Relaxed structures: LiSeAsS

The amount of Si in LiSeAsS was varied, by putting it in place of one As atom in cells of 32 and 16 atoms. In each cell the atoms and the lattice relaxed.

Si substituting for As in LiSeAsS (Cm), 12.5% Si, relaxed in r2SCAN (VASP):
32
Lattice="-7.1999 -5.3093 2.5287 -7.1999 5.3093 2.5287 -3.0194 5.3093 -7.5472" pbc="T T T"
As -6.3 6.637 -5.934
Li -4.064 3.978 -5.024
Li -10.167 6.637 -5.024
Se -7.668 1.327 -3.962
Se -7.668 6.637 -3.932
As -7.33 3.992 -3.407
Si -13.366 6.637 -3.228
S -11.451 1.327 -2.655
S -5.287 3.988 -2.632
S -11.372 6.637 -2.646
Li -5.099 1.327 -2.503
Li -11.264 3.986 -2.496
Se -8.743 -1.315 -1.385
Se -2.6 1.327 -1.401
Se -8.743 3.97 -1.385
As -8.337 1.327 -0.935
As -14.53 3.972 -0.878
As -8.415 6.637 -0.887
S -6.31 1.327 -0.117
S -12.486 3.976 -0.103
Li -6.138 -1.37 -0.025
Li -12.314 1.327 0.011
Li -6.138 4.024 -0.025
Se -3.636 -1.683 1.117
Se -9.765 1.327 1.079
As -9.386 -1.259 1.614
As -9.386 3.913 1.614
S -7.366 -1.311 2.397
S -13.575 1.327 2.413
S -7.366 3.965 2.397
Li -7.236 -3.982 2.484
Se -10.836 -0.971 3.646

Si substituting for As in LiSeAsS (Cm), 12.5% Si, relaxed in PBEsol (GPAW):
32
Lattice="-7.1389 -5.255 2.4703 -7.1389 5.255 2.4703 -2.9558 5.255 -7.2645" pbc="T T T"
As -6.195 6.569 -5.747
Li -4.006 3.914 -4.855
Se -7.579 1.314 -3.8
Se -7.624 6.569 -3.696
As -7.226 3.939 -3.321
Si -13.213 6.569 -3.232
S -11.293 1.314 -2.468
Li -5.046 1.314 -2.468
S -5.185 3.942 -2.495
S -11.241 6.569 -2.485
Li -11.145 3.969 -2.385
Se -2.603 1.314 -1.292
Se -8.687 -1.305 -1.248
Se -8.687 3.932 -1.248
As -8.289 1.314 -0.863
As -14.365 3.944 -0.851
As -8.293 6.569 -0.878
S -6.241 1.314 -0.071
Li -6.08 -1.333 0.008
S -12.324 3.941 -0.025
Li -6.08 3.961 0.008
Li -12.187 1.314 0.064
Se -3.621 -1.488 1.15
Se -9.744 1.314 1.277
As -9.301 -1.305 1.538
As -9.301 3.933 1.538
Li -7.129 -3.941 2.44
S -7.264 -1.322 2.359
S -13.393 1.314 2.406
S -7.264 3.949 2.359
Li -7.128 1.314 2.46
Se -10.76 -1.139 3.62

Si substituting for As in LiSeAsS (Cm), 25% Si, relaxed in r2SCAN (VASP):
16
Lattice="7.2302 0 -2.5587 2.095 5.2323 -5.1105 -2.095 5.2323 5.1105" pbc="T T T"
S 8.186 6.54 -5.244
Li 8.261 3.9 -5.115
Se 4.672 6.54 -4.02
As 5.014 3.847 -3.455
S 7.048 3.894 -2.691
S 7.048 9.187 -2.691
Li 7.192 6.54 -2.538
Se 3.574 3.551 -1.425
Se 3.574 9.53 -1.425
As 3.907 6.54 -0.995
Si 4.088 1.308 -0.677
S 5.944 6.54 -0.192
Li 0.067 1.308 -0.085
Li 6.166 3.948 -0.005
Se 2.548 6.54 1
As 2.919 4.001 1.655

Si substituting for As in LiSeAsS (Cm), 25% Si, relaxed in PBEsol (GPAW):
16
Lattice="7.1511 0 -2.4811 2.0882 5.1865 -4.91 -2.0882 5.1865 4.91" pbc="T T T"
S 8.112 6.483 -5.051
Li 8.192 3.877 -4.963
Se 4.591 6.483 -3.874
As 4.978 3.87 -3.402
S 7.019 3.89 -2.589
S 7.019 9.076 -2.589
Li 7.163 1.297 -2.538
Li 7.142 6.483 -2.496
Se 3.505 3.67 -1.335
Se 3.505 9.296 -1.335
As 3.858 6.483 -0.969
Si 4.03 1.297 -0.799
S 5.904 6.483 -0.163
Li 6.104 3.903 -0.053
Se 2.47 6.483 1.105
As 2.89 3.909 1.508
